Relaxed point defects in Ir3B2 (Fdd2)

Each is one defect in a periodic cell, named by the atoms that it adds and removes. Nearby atoms may have rearranged, and its site needn't be the most stable one. Unless it was free, the lattice is the bulk crystal's, which may come from another functional.

Cu in place of one Ir atom (B32CuIr47), relaxed in r2SCAN:
80
Lattice="-10.112 0 0 5.056 6.0423 -7.7756 -5.056 -6.0423 -7.7756" pbc="T T T"
Ir -5.056 0 -13.604
B -6.727 -0.973 -12.634
Ir -2.604 -0.996 -12.644
Ir -7.508 0.996 -12.644
B -3.385 0.973 -12.634
B -9.26 -2.044 -11.695
Ir -5.129 -2.029 -11.682
Ir 0 0 -11.676
Ir -4.983 2.029 -11.682
B -0.852 2.044 -11.695
Ir -2.529 -3.023 -10.684
Ir -7.654 -1.004 -10.702
B -1.661 -0.966 -10.695
B -8.452 0.966 -10.695
Ir -2.458 1.004 -10.702
Ir 2.529 3.023 -10.684
B -10.983 -3.988 -9.723
Ir -4.994 -4.016 -9.726
Ir -10.168 -2.02 -9.748
B -4.186 -2.046 -9.731
Ir -5.056 0 -9.713
B -5.926 2.046 -9.731
Ir 0.056 2.02 -9.748
Ir -5.118 4.016 -9.726
B 0.871 3.988 -9.723
Ir -12.607 -5.031 -8.755
B -6.725 -0.975 -8.751
Ir -2.59 -0.994 -8.763
Ir -7.522 0.994 -8.763
B -3.387 0.975 -8.751
Ir 2.495 5.031 -8.755
B -8.441 -5.097 -8.733
Ir -7.59 -3.041 -8.734
Ir -2.522 3.041 -8.734
B -1.671 5.097 -8.733
Ir -10.056 -4.027 -7.808
B -5.926 -3.986 -7.796
B -9.254 -2.052 -7.785
Ir -5.117 -2.023 -7.801
Ir 0 0 -7.769
Ir -4.995 2.023 -7.801
B -0.858 2.052 -7.785
B -4.186 3.986 -7.796
Ir -0.056 4.027 -7.808
B -13.484 -5.076 -6.794
Ir -7.494 -5.052 -6.802
Ir -12.638 -3.022 -6.793
Ir -7.649 -1.002 -6.819
B -1.666 -0.967 -6.803
B -8.446 0.967 -6.803
Ir -2.463 1.002 -6.819
Ir 2.525 3.022 -6.793
Ir -2.619 5.052 -6.802
B 3.372 5.076 -6.794
Ir -4.976 -4.041 -5.908
Ir -10.174 -2.025 -5.853
Ir 0.062 2.025 -5.853
Ir -5.136 4.041 -5.908
B -10.965 -3.994 -5.84
B -4.192 -2.051 -5.85
Ir -5.056 0 -5.825
B -5.92 2.051 -5.85
B 0.853 3.994 -5.84
B -6.72 -0.973 -4.855
Ir -2.597 -0.997 -4.873
Ir -7.515 0.997 -4.873
B -3.392 0.973 -4.855
Ir -7.569 -3.027 -4.848
Ir -2.543 3.027 -4.848
B -9.238 -2.044 -3.893
Ir -5.107 -2.028 -3.915
Ir 0 0 -3.878
Ir -5.005 2.028 -3.915
B -0.874 2.044 -3.893
Ir -7.652 -0.985 -2.919
B -1.66 -0.98 -2.925
B -8.452 0.98 -2.925
Ir -2.46 0.985 -2.919
Ir -5.056 0 -1.958
Cu 0 0 -0.07

Cu in place of one B atom (B31CuIr48), relaxed in r2SCAN:
80
Lattice="-10.112 0 0 5.056 6.0423 -7.7756 -5.056 -6.0423 -7.7756" pbc="T T T"
Ir -5.08 0.002 -13.592
Ir -7.578 1.052 -12.763
Ir -2.589 -1 -12.66
B -6.751 -0.948 -12.678
B -3.421 0.958 -12.64
Ir -5.134 -2.005 -11.671
Ir -5.027 2.022 -11.676
B -9.253 -2.056 -11.644
Ir -10.106 -0.05 -11.615
B -0.908 2.06 -11.56
B -8.437 1.019 -10.76
Ir 2.456 3.11 -10.778
Ir -2.531 -3.014 -10.681
Ir -7.646 -0.957 -10.75
B -1.671 -0.975 -10.702
Ir -2.495 1 -10.733
B -10.973 -4.002 -9.676
Ir -4.983 -4.015 -9.724
Ir -10.187 -2.044 -9.703
B -4.226 -2.043 -9.694
Ir -5.072 0.011 -9.716
Ir 0.074 1.989 -9.676
B -5.968 2.071 -9.748
Ir -5.14 4.005 -9.732
B 0.865 3.971 -9.658
Ir -12.622 -5.075 -8.821
B -8.422 -5.065 -8.808
Ir -7.547 -2.988 -8.754
B -6.706 -0.961 -8.783
Ir -2.607 -0.979 -8.8
Ir -7.529 1.028 -8.809
B -3.413 0.993 -8.777
Ir -2.53 3.028 -8.77
B -1.684 5.057 -8.768
Ir 2.463 5.052 -8.784
Ir -9.945 -4.009 -7.755
B -5.93 -3.987 -7.788
B -9.223 -2.021 -7.789
Ir -5.138 -2.032 -7.756
Ir -10.098 -0.009 -7.752
Ir -5.006 2.022 -7.807
B -4.2 3.982 -7.782
Ir -0.075 4.018 -7.761
Ir -5.072 6.016 -7.782
B -0.885 2.063 -7.747
Ir -12.378 -3.093 -7.096
B -13.569 -4.984 -6.877
Ir -7.618 -0.968 -6.853
B -1.663 -0.944 -6.851
Ir -2.618 5.063 -6.852
Ir -7.571 -5.057 -6.836
B -8.441 0.993 -6.827
Ir -2.497 1.02 -6.845
Ir 2.528 3.021 -6.797
B 3.376 5.055 -6.822
Ir -5.232 -4.277 -5.785
B -10.944 -3.974 -5.839
Ir -10.13 -2.01 -5.834
Ir -5.05 -0.03 -5.811
B -5.871 1.995 -5.839
Ir 0.066 2.024 -5.832
Ir -5.134 3.994 -5.844
B 0.863 3.989 -5.821
Cu -3.873 -2.422 -5.546
Ir -7.612 -3.018 -4.905
B -6.718 -0.992 -4.901
Ir -2.366 -0.829 -4.867
Ir -7.496 0.996 -4.901
B -3.406 0.993 -4.893
Ir -2.538 3.044 -4.865
B -9.259 -2.073 -3.869
Ir -10.055 0.013 -3.878
Ir -4.989 2.022 -3.874
B -0.857 2.078 -3.877
Ir -5.276 -2.027 -3.712
Ir -7.671 -1.011 -2.963
B -8.42 1.004 -2.965
B -1.61 -0.912 -2.896
Ir -2.473 1.045 -2.944
Ir -5.086 0.019 -1.893

In in place of one Ir atom (B32InIr47), relaxed in r2SCAN:
80
Lattice="-10.112 0 0 5.056 6.0423 -7.7756 -5.056 -6.0423 -7.7756" pbc="T T T"
Ir -5.034 0.008 -13.607
B -6.698 -0.99 -12.662
Ir -7.55 0.952 -12.689
B -3.397 0.974 -12.65
Ir -2.542 -0.98 -12.65
Ir -5.086 -2.029 -11.688
Ir -5.042 2.017 -11.68
B -9.211 -2.094 -11.644
Ir -10.041 -0.148 -11.58
Ir -12.626 -3.02 -10.708
Ir -7.606 -1.004 -10.732
B -1.658 -0.964 -10.684
B -8.464 0.971 -10.718
Ir -2.493 0.998 -10.719
B -1.612 2.923 -10.741
Ir 2.503 3.003 -10.724
Ir -4.98 -4.021 -9.774
B -10.961 -4.006 -9.736
Ir -10.174 -2.07 -9.699
B -4.174 -2.061 -9.723
Ir -5.05 -0.006 -9.73
Ir 0.049 2.02 -9.739
B -5.936 2.076 -9.717
Ir -5.109 4.025 -9.728
B 0.88 3.979 -9.726
Ir -12.557 -5.069 -8.822
B -8.423 -5.076 -8.788
Ir -7.586 -3 -8.781
B -6.689 -0.975 -8.775
Ir -2.577 -1.013 -8.775
B -3.4 0.939 -8.757
Ir -7.507 0.985 -8.787
Ir -2.495 2.985 -8.783
Ir 2.491 5.034 -8.787
B -1.617 5.076 -8.772
B -5.968 -4.036 -7.92
Ir -5.039 -5.999 -7.752
Ir -10.055 -4.059 -7.783
B -9.241 -2.094 -7.764
Ir -5.117 -2.109 -7.779
Ir -10.092 -0.014 -7.782
Ir -4.977 2.025 -7.807
B -0.809 2.043 -7.774
B -4.17 3.987 -7.789
Ir -0.029 4.03 -7.779
B -13.42 -5.094 -6.899
Ir -2.57 -3.03 -6.855
Ir -7.626 -1.002 -6.858
Ir -2.56 5.017 -6.861
Ir -7.534 -5.064 -6.845
B -1.645 -0.977 -6.831
B -8.431 0.97 -6.844
Ir -2.44 0.995 -6.846
Ir -7.569 3.025 -6.808
B 3.41 5.061 -6.832
Ir -10.188 -2.055 -5.854
B -4.145 -1.984 -5.892
Ir -5.039 0.004 -5.854
Ir 0.097 2.028 -5.859
Ir -5.097 4.011 -5.863
B -11.02 -4.007 -5.849
B -5.905 2.058 -5.85
B 0.9 4.006 -5.835
In -5.185 -4.196 -5.535
B -6.714 -0.971 -4.939
Ir -2.564 -1.002 -4.907
Ir -7.512 0.991 -4.901
B -3.369 0.967 -4.894
Ir -2.505 3.015 -4.876
Ir -7.64 -3.026 -4.848
B -9.304 -2.039 -3.909
Ir -5.103 -1.98 -3.937
Ir -10.103 -0.004 -3.902
Ir -4.98 2.005 -3.919
B -0.851 2.056 -3.917
Ir -7.619 -1.023 -2.984
B -8.441 0.986 -2.963
Ir -2.446 0.987 -2.963
B -1.648 -0.988 -2.942
Ir -5.016 0.005 -1.953

In in place of one B atom (B31InIr48), relaxed in r2SCAN:
80
Lattice="-10.112 0 0 5.056 6.0423 -7.7756 -5.056 -6.0423 -7.7756" pbc="T T T"
Ir -5.08 -0.009 -13.611
Ir -0.269 1.419 -13.594
Ir -7.567 1.04 -12.763
B -6.737 -0.962 -12.691
Ir -2.56 -0.988 -12.677
B -3.433 0.944 -12.626
Ir -5.116 -2.008 -11.673
Ir -5.026 2 -11.698
B -9.238 -2.062 -11.634
Ir -10.068 -0.064 -11.539
B -0.864 2.072 -11.537
Ir -7.623 -0.96 -10.758
B -8.394 1.027 -10.753
Ir -2.528 -3.003 -10.707
B -1.676 -0.979 -10.706
Ir -2.472 1.004 -10.739
Ir 2.486 3.108 -10.736
B -5.946 2.039 -9.762
Ir -5.129 3.974 -9.786
B -10.972 -3.994 -9.686
Ir -4.995 -4.021 -9.729
B -4.197 -2.054 -9.716
Ir -10.19 -2.049 -9.689
Ir -5.068 0.011 -9.726
Ir 0.103 1.976 -9.65
B 0.935 3.952 -9.577
Ir -12.619 -5.045 -8.81
B -8.429 -5.036 -8.826
Ir -7.572 -2.983 -8.761
B -6.726 -0.951 -8.786
Ir -2.609 -0.97 -8.813
Ir -7.514 1.029 -8.8
B -3.404 0.999 -8.796
Ir -2.512 3.039 -8.791
B -1.695 5.079 -8.773
Ir 2.496 5.086 -8.773
Ir -5.025 5.927 -7.906
Ir -9.969 -3.99 -7.751
B -5.955 -4.007 -7.816
B -9.218 -2.006 -7.796
Ir -5.173 -2.04 -7.833
Ir -10.098 0.004 -7.753
Ir -5.001 2.016 -7.805
B -4.179 3.954 -7.807
B -0.892 2.079 -7.736
Ir -0.069 4.029 -7.745
Ir -12.362 -3.041 -7.077
B -13.591 -5.004 -6.889
B -1.641 -0.937 -6.872
Ir -2.495 1.024 -6.863
Ir -2.605 5.066 -6.857
Ir -7.651 -5.029 -6.839
Ir -7.621 -0.96 -6.842
B -8.437 1.009 -6.831
Ir 2.531 3.045 -6.818
B 3.404 5.108 -6.844
Ir -5.119 4.011 -5.854
B -10.935 -3.969 -5.843
Ir -10.08 -2.006 -5.834
Ir -5.084 0.039 -5.781
B -5.9 2.048 -5.831
Ir 0.068 2.032 -5.834
B 0.886 3.994 -5.814
In -4.072 -2.531 -5.445
Ir -7.542 -3.034 -4.9
B -6.745 -0.984 -4.891
Ir -2.333 -0.833 -4.894
Ir -7.514 1.014 -4.904
B -3.391 0.984 -4.9
Ir -2.536 3.046 -4.875
B -9.244 -2.098 -3.897
Ir -10.07 0.031 -3.892
Ir -4.983 2.032 -3.877
B -0.86 2.083 -3.886
Ir -5.414 -1.937 -3.469
Ir -7.752 -0.975 -2.956
B -8.437 1.031 -2.964
Ir -2.473 1.044 -2.958
B -1.61 -0.912 -2.9
Ir -5.083 0.071 -1.834

Al in place of one Ir atom (AlB32Ir47), relaxed in r2SCAN:
80
Lattice="-10.112 0 0 5.056 6.0423 -7.7756 -5.056 -6.0423 -7.7756" pbc="T T T"
Ir -5.056 0 -13.621
B -6.725 -0.969 -12.633
Ir -2.616 -0.998 -12.631
Ir -7.496 0.998 -12.631
B -3.388 0.969 -12.633
B -9.259 -2.047 -11.691
Ir -5.13 -2.029 -11.691
Ir 0 0 -11.688
Ir -4.982 2.029 -11.691
B -0.853 2.047 -11.691
Ir -12.641 -3.026 -10.675
Ir -7.654 -1.005 -10.7
B -1.657 -0.961 -10.693
B -8.455 0.961 -10.693
Ir -2.458 1.005 -10.7
Ir 2.529 3.026 -10.675
Ir -10.169 -2.017 -9.751
Ir 0.057 2.017 -9.751
B -10.979 -3.989 -9.728
Ir -4.994 -4.016 -9.714
B -4.176 -2.03 -9.739
Ir -5.056 0 -9.719
B -5.936 2.03 -9.739
Ir -5.118 4.016 -9.714
B 0.867 3.989 -9.728
Ir -12.631 -5.024 -8.752
B -6.723 -0.972 -8.751
Ir -2.583 -0.991 -8.757
Ir -7.529 0.991 -8.757
B -3.389 0.972 -8.751
Ir 2.519 5.024 -8.752
B -8.438 -5.102 -8.724
Ir -7.598 -3.04 -8.741
Ir -2.514 3.04 -8.741
B -1.674 5.102 -8.724
Ir -10.059 -4.024 -7.811
B -5.939 -3.919 -7.777
B -9.254 -2.05 -7.788
Ir -5.1 -2.002 -7.8
Ir 0 0 -7.776
Ir -5.012 2.002 -7.8
B -0.858 2.05 -7.788
B -4.173 3.919 -7.777
Ir -0.053 4.024 -7.811
Ir -7.46 -5.063 -6.803
B -13.46 -5.038 -6.763
Ir -2.523 -3.014 -6.785
Ir -7.644 -1.004 -6.819
B -1.656 -0.956 -6.797
B -8.456 0.956 -6.797
Ir -2.468 1.004 -6.819
Ir 2.523 3.014 -6.785
B 3.348 5.038 -6.763
Ir -2.652 5.063 -6.803
Ir -4.971 -4.034 -5.907
Ir -10.168 -2.022 -5.854
Ir 0.055 2.022 -5.854
Ir -5.141 4.034 -5.907
B -10.961 -3.991 -5.845
B -4.191 -2.043 -5.834
Ir -5.056 0 -5.818
B -5.921 2.043 -5.834
B 0.849 3.991 -5.845
Ir -7.574 -3.039 -4.853
B -6.725 -0.979 -4.855
Ir -2.594 -0.991 -4.873
Ir -7.518 0.991 -4.873
B -3.387 0.979 -4.855
Ir -2.538 3.039 -4.853
B -9.237 -2.046 -3.895
Ir -5.115 -2.023 -3.907
Ir 0 0 -3.877
Ir -4.998 2.023 -3.907
B -0.875 2.046 -3.895
Ir -7.654 -0.986 -2.914
B -1.66 -0.983 -2.937
B -8.452 0.983 -2.937
Ir -2.458 0.986 -2.914
Ir -5.056 0 -1.949
Al 0 0 -0.228

Al in place of one B atom (AlB31Ir48), relaxed in r2SCAN:
80
Lattice="-10.112 0 0 5.056 6.0423 -7.7756 -5.056 -6.0423 -7.7756" pbc="T T T"
Ir -5.078 -0.007 -13.596
Ir -2.594 -0.993 -12.665
B -6.744 -0.942 -12.668
Ir -7.573 1.054 -12.742
B -3.421 0.967 -12.648
Ir -5.131 -2.012 -11.676
Ir -5.024 2.021 -11.674
B -9.25 -2.061 -11.643
Ir -10.112 -0.049 -11.601
B -0.905 2.019 -11.558
Ir 2.47 3.094 -10.758
Ir -2.525 -3.015 -10.693
Ir -7.65 -0.959 -10.749
B -1.676 -0.978 -10.704
B -8.438 1.014 -10.749
Ir -2.505 0.997 -10.731
B -10.962 -4.009 -9.702
Ir -4.983 -4.027 -9.738
B -4.202 -2.052 -9.727
Ir -10.187 -2.05 -9.706
Ir -5.077 0.006 -9.718
Ir 0.074 1.979 -9.664
B -5.954 2.066 -9.741
Ir -5.128 4.004 -9.729
B 0.884 3.958 -9.643
B -8.433 -5.07 -8.803
Ir -12.595 -5.048 -8.789
Ir -7.579 -2.994 -8.768
B -6.73 -0.958 -8.782
Ir -2.61 -0.977 -8.806
Ir -7.527 1.027 -8.8
B -3.417 0.993 -8.776
Ir -2.533 3.031 -8.765
B -1.68 5.066 -8.762
Ir 2.475 5.052 -8.779
Ir -9.977 -4.032 -7.772
B -5.942 -4.009 -7.803
Ir -5.152 -2.059 -7.825
B -9.219 -2.037 -7.789
Ir -10.094 -0.015 -7.757
Ir -5.008 2.021 -7.793
B -4.197 3.981 -7.778
Ir -0.077 4.018 -7.759
Ir -5.066 6.02 -7.779
B -0.883 2.062 -7.744
Ir -12.415 -3.033 -7.019
B -13.554 -5.01 -6.856
B -1.642 -0.941 -6.866
Ir -2.49 1.02 -6.851
Ir -7.567 -5.047 -6.845
Ir -7.616 -0.972 -6.843
B -8.438 0.985 -6.822
Ir 2.52 3.028 -6.807
Ir -2.61 5.061 -6.843
B 3.38 5.069 -6.818
Ir -5.196 -4.259 -5.782
B -10.942 -3.981 -5.836
Ir -10.105 -2.025 -5.837
Ir -5.053 0.025 -5.798
Ir 0.068 2.019 -5.832
B -5.911 2.055 -5.828
Ir -5.126 4.014 -5.839
B 0.865 3.986 -5.821
Al -4.036 -2.268 -5.657
Ir -7.616 -3.015 -4.886
B -6.703 -0.993 -4.891
Ir -2.364 -0.865 -4.891
Ir -7.499 0.997 -4.894
B -3.378 0.988 -4.888
Ir -2.533 3.041 -4.864
B -9.25 -2.066 -3.87
Ir -10.05 0.013 -3.872
Ir -4.985 2.02 -3.887
B -0.86 2.067 -3.886
Ir -5.265 -2.065 -3.697
Ir -7.659 -0.996 -2.952
B -1.614 -0.931 -2.901
B -8.417 0.996 -2.944
Ir -2.464 1.023 -2.945
Ir -5.076 0 -1.909

Ag in place of one Ir atom (AgB32Ir47), relaxed in r2SCAN:
80
Lattice="-10.112 0 0 5.056 6.0423 -7.7756 -5.056 -6.0423 -7.7756" pbc="T T T"
Ir -5.056 0 -13.621
B -6.72 -0.976 -12.63
Ir -2.62 -0.995 -12.627
Ir -7.492 0.995 -12.627
B -3.392 0.976 -12.63
B -9.264 -2.042 -11.708
Ir -5.126 -2.019 -11.696
Ir 0 0 -11.694
Ir -4.986 2.019 -11.696
B -0.848 2.042 -11.708
Ir -12.637 -3.023 -10.682
Ir -7.656 -1.008 -10.7
B -1.654 -0.957 -10.693
B -8.458 0.957 -10.693
Ir -2.456 1.008 -10.7
Ir 2.525 3.023 -10.682
Ir -10.166 -2.008 -9.756
Ir 0.054 2.008 -9.756
B -10.973 -3.979 -9.729
Ir -5.003 -3.965 -9.746
B -4.176 -2.024 -9.742
Ir -5.056 0 -9.723
B -5.936 2.024 -9.742
Ir -5.109 3.965 -9.746
B 0.86 3.979 -9.729
Ir -12.578 -5.023 -8.752
B -6.725 -0.967 -8.752
Ir -2.579 -0.992 -8.759
Ir -7.533 0.992 -8.759
B -3.387 0.967 -8.752
Ir 2.466 5.023 -8.752
B -8.444 -5.097 -8.734
Ir -7.605 -3.04 -8.746
Ir -2.507 3.04 -8.746
B -1.668 5.097 -8.734
Ir -10.054 -4.016 -7.812
B -5.969 -3.884 -7.763
B -9.254 -2.043 -7.79
Ir -5.099 -1.986 -7.799
Ir 0 0 -7.771
Ir -5.013 1.986 -7.799
B -0.858 2.043 -7.79
B -4.143 3.884 -7.763
Ir -0.058 4.016 -7.812
B -13.414 -5.05 -6.769
Ir -7.521 -5.041 -6.791
Ir -12.626 -3.011 -6.787
Ir -7.646 -1.003 -6.818
B -1.658 -0.956 -6.794
B -8.454 0.956 -6.794
Ir -2.466 1.003 -6.818
Ir 2.514 3.011 -6.787
Ir -2.591 5.041 -6.791
B 3.301 5.05 -6.769
Ir -4.966 -4.021 -5.912
Ir -10.167 -2.018 -5.851
Ir 0.055 2.018 -5.851
Ir -5.146 4.021 -5.912
B -10.957 -3.991 -5.849
B -4.181 -2.038 -5.845
Ir -5.056 0 -5.809
B -5.931 2.038 -5.845
B 0.845 3.991 -5.849
Ir -2.589 -0.995 -4.867
Ir -7.523 0.995 -4.867
Ir -7.566 -3.02 -4.845
B -6.723 -0.972 -4.847
B -3.389 0.972 -4.847
Ir -2.546 3.02 -4.845
B -9.234 -2.046 -3.895
Ir -5.106 -2.03 -3.914
Ir 0 0 -3.868
Ir -5.006 2.03 -3.914
B -0.878 2.046 -3.895
Ir -7.654 -0.976 -2.915
B -1.653 -0.994 -2.91
B -8.459 0.994 -2.91
Ir -2.458 0.976 -2.915
Ir -5.056 0 -1.958
Ag 0 0 -0.16

Ag in place of one B atom (AgB31Ir48), relaxed in r2SCAN:
80
Lattice="-10.112 0 0 5.056 6.0423 -7.7756 -5.056 -6.0423 -7.7756" pbc="T T T"
Ir -5.072 0.001 -13.596
Ir -7.565 1.042 -12.79
B -6.747 -0.958 -12.696
Ir -2.576 -1.007 -12.656
B -3.419 0.942 -12.625
Ir -5.133 -2.004 -11.672
Ir -5.022 2.022 -11.69
B -9.255 -2.064 -11.624
Ir -10.093 -0.067 -11.573
B -0.898 2.074 -11.53
Ir -7.643 -0.946 -10.767
B -8.415 1.048 -10.784
Ir 2.473 3.13 -10.764
Ir -2.54 -3.012 -10.672
B -1.679 -0.984 -10.686
Ir -2.488 0.99 -10.725
B -5.964 2.07 -9.761
Ir -5.124 4 -9.754
Ir -5 -4.012 -9.726
Ir -10.199 -2.062 -9.682
B -4.232 -2.038 -9.707
Ir -5.084 0.026 -9.734
Ir 0.09 1.991 -9.663
B -10.983 -4.019 -9.65
B 0.887 3.969 -9.627
Ir -12.647 -5.124 -8.86
B -8.416 -5.068 -8.803
Ir -7.558 -2.974 -8.756
Ir -2.623 -0.982 -8.781
B -6.742 -0.939 -8.799
Ir -7.535 1.042 -8.813
B -3.427 0.988 -8.774
Ir -2.524 3.012 -8.77
B -1.688 5.032 -8.779
Ir 2.473 5.058 -8.772
B -5.932 -3.976 -7.794
B -9.222 -2.002 -7.797
Ir -5.195 -1.998 -7.812
Ir -5.016 2.03 -7.816
B -4.198 3.976 -7.791
Ir -5.064 5.986 -7.812
Ir -9.894 -4.011 -7.744
Ir -0.007 -0.001 -7.749
B -0.897 2.062 -7.74
Ir -0.074 4.015 -7.749
Ir -12.292 -3.17 -7.22
B -13.581 -4.967 -6.906
Ir -2.618 5.054 -6.862
Ir -7.581 -5.061 -6.829
Ir -7.636 -0.952 -6.849
B -1.667 -0.943 -6.827
B -8.455 1.004 -6.829
Ir -2.518 1.014 -6.833
Ir 2.52 3.026 -6.802
B 3.383 5.053 -6.822
Ir -5.285 -4.426 -5.777
B -10.929 -3.963 -5.84
Ir -10.12 -2.001 -5.845
Ir -5.087 0.026 -5.825
B -5.884 2.024 -5.836
Ir 0.05 2.027 -5.829
Ir -5.128 3.997 -5.839
B 0.868 3.988 -5.814
Ag -3.853 -2.444 -5.574
Ir -7.581 -3.041 -4.913
B -6.721 -1.001 -4.916
Ir -7.499 0.998 -4.902
B -3.421 0.986 -4.879
Ir -2.543 3.045 -4.861
Ir -2.286 -0.764 -4.8
B -9.248 -2.086 -3.887
Ir -10.008 0.014 -3.895
Ir -5.004 2.021 -3.863
B -0.861 2.08 -3.876
Ir -5.32 -1.992 -3.636
Ir -7.686 -1.029 -2.974
B -8.423 1.013 -2.982
Ir -2.489 1.078 -2.922
B -1.562 -0.855 -2.839
Ir -5.093 0.031 -1.863

P in place of one Ir atom (B32Ir47P), relaxed in r2SCAN:
80
Lattice="-10.112 0 0 5.056 6.0423 -7.7756 -5.056 -6.0423 -7.7756" pbc="T T T"
Ir -5.061 0.032 -13.602
B -6.713 -0.961 -12.602
Ir -2.605 -1.002 -12.611
Ir -7.526 0.988 -12.639
B -3.401 0.974 -12.602
B -9.264 -2.055 -11.672
Ir -5.113 -2.01 -11.695
Ir -0.011 0.012 -11.668
B -0.859 2.061 -11.655
Ir -4.99 2.068 -11.65
Ir -12.645 -3.029 -10.667
Ir -7.662 -1.011 -10.687
B -1.655 -0.952 -10.676
B -8.449 0.961 -10.697
Ir -2.466 1.008 -10.681
Ir -7.562 3.023 -10.679
Ir -5.092 -3.993 -9.765
B -10.983 -3.996 -9.729
Ir -10.18 -2.025 -9.744
B -4.191 -2.023 -9.744
Ir -5.065 0.011 -9.71
Ir 0.077 2.03 -9.732
B -5.933 2.063 -9.711
B 0.897 3.995 -9.712
Ir -5.053 4.131 -9.675
Ir -2.592 -1.005 -8.758
Ir -7.528 0.999 -8.764
Ir -12.612 -5.092 -8.711
B -8.44 -5.113 -8.703
Ir -7.608 -3.071 -8.732
B -6.729 -0.977 -8.749
B -3.398 0.965 -8.74
Ir -2.494 3.04 -8.73
Ir 2.519 5.023 -8.746
B -1.641 5.068 -8.723
Ir -10.078 -4.017 -7.798
B -9.261 -2.053 -7.781
Ir -5.115 -2.024 -7.806
Ir -0.007 -0.004 -7.769
Ir -5.011 2.024 -7.797
B -0.849 2.054 -7.78
Ir -0.028 4.037 -7.795
B -5.961 -3.954 -7.738
B -4.116 3.885 -7.666
B -13.587 -5.136 -6.763
Ir -7.515 -5.063 -6.765
Ir -12.656 -3.068 -6.788
Ir -7.653 -1.003 -6.825
B -1.676 -0.991 -6.811
B -8.447 0.968 -6.811
Ir -2.462 0.992 -6.825
Ir 2.532 3.034 -6.785
Ir -2.589 5.026 -6.76
B 3.395 5.09 -6.762
Ir -5.002 -4.02 -5.88
Ir 0.069 2.027 -5.861
Ir -5.152 4.024 -5.866
B -10.98 -3.979 -5.816
Ir -10.181 -2.014 -5.846
B -4.202 -2.05 -5.841
Ir -5.052 -0.004 -5.835
B -5.923 2.048 -5.831
B 0.868 4.002 -5.84
B -6.713 -0.988 -4.875
Ir -2.601 -1.008 -4.883
Ir -7.508 0.987 -4.885
B -3.391 0.97 -4.865
Ir -7.567 -3.039 -4.834
Ir -2.559 3.025 -4.848
B -9.235 -2.021 -3.907
Ir -5.103 -2.009 -3.892
Ir 0.007 0.024 -3.89
Ir -5.001 2.002 -3.897
B -0.9 2.061 -3.944
B -8.423 1.007 -2.967
Ir -7.627 -0.989 -2.923
B -1.674 -0.979 -2.943
Ir -2.479 0.977 -2.914
Ir -5.04 0.006 -1.942
P -9.752 0.143 -0.752

P in place of one B atom (B31Ir48P), relaxed in r2SCAN:
80
Lattice="-10.112 0 0 5.056 6.0423 -7.7756 -5.056 -6.0423 -7.7756" pbc="T T T"
Ir -0.004 -0.003 -15.542
Ir -5.058 0.001 -13.604
Ir -2.594 -0.997 -12.658
Ir -7.534 1.006 -12.684
B -6.722 -0.955 -12.646
B -3.407 0.969 -12.642
B -9.25 -2.051 -11.663
Ir -5.121 -2.017 -11.69
Ir -5.008 2.023 -11.673
Ir -10.116 -0.009 -11.638
B -0.899 2.028 -11.617
Ir -12.631 -3.023 -10.695
Ir -7.653 -0.983 -10.727
B -1.668 -0.969 -10.703
B -8.443 0.993 -10.72
Ir -2.492 0.997 -10.716
Ir 2.519 3.046 -10.694
Ir -4.99 -4.018 -9.753
B -4.18 -2.043 -9.761
B -10.966 -3.999 -9.723
Ir -10.179 -2.03 -9.734
Ir -5.069 0.005 -9.721
Ir 0.064 2.007 -9.707
B -5.932 2.055 -9.724
Ir -5.109 4.011 -9.724
B 0.879 3.969 -9.675
B -8.445 -5.081 -8.771
Ir -12.579 -5.041 -8.763
Ir -7.593 -3.018 -8.765
B -6.74 -0.967 -8.774
Ir -2.592 -0.991 -8.787
Ir -7.528 1.007 -8.777
B -3.411 0.975 -8.758
Ir -2.53 3.021 -8.751
Ir 2.471 5.044 -8.763
B -1.666 5.071 -8.753
Ir -5.145 -2.059 -7.852
Ir -10.026 -4.028 -7.796
B -5.951 -4.031 -7.828
B -9.237 -2.049 -7.791
Ir -10.102 -0.003 -7.774
Ir -5.01 2.025 -7.784
B -0.875 2.051 -7.768
B -4.187 3.98 -7.774
Ir -0.073 4.017 -7.778
Ir -12.536 -3.042 -6.889
B -13.516 -5.088 -6.817
Ir -7.545 -5.049 -6.828
Ir -7.642 -0.988 -6.833
B -1.626 -0.948 -6.841
B -8.447 0.975 -6.814
Ir -2.477 1.002 -6.834
Ir 2.516 3.023 -6.808
Ir -2.589 5.038 -6.826
B 3.385 5.072 -6.808
Ir -5.086 -4.109 -5.827
B -10.95 -3.994 -5.836
P -4.143 -2.075 -5.819
Ir -10.131 -2.027 -5.847
Ir -5.071 0.044 -5.791
Ir 0.061 2.022 -5.847
B -5.944 2.091 -5.825
Ir -5.117 4.027 -5.845
B 0.864 3.989 -5.836
Ir -7.61 -3.015 -4.863
B -6.748 -0.975 -4.866
Ir -2.459 -0.94 -4.862
Ir -7.523 1.001 -4.881
B -3.366 0.999 -4.87
Ir -2.528 3.03 -4.857
B -9.249 -2.055 -3.884
Ir -10.081 0.002 -3.88
Ir -4.993 2.023 -3.903
B -0.862 2.053 -3.9
Ir -5.178 -2.044 -3.818
Ir -7.649 -0.996 -2.928
B -1.62 -0.954 -2.886
B -8.431 0.981 -2.92
Ir -2.461 1.001 -2.935
Ir -5.061 -0.009 -1.937
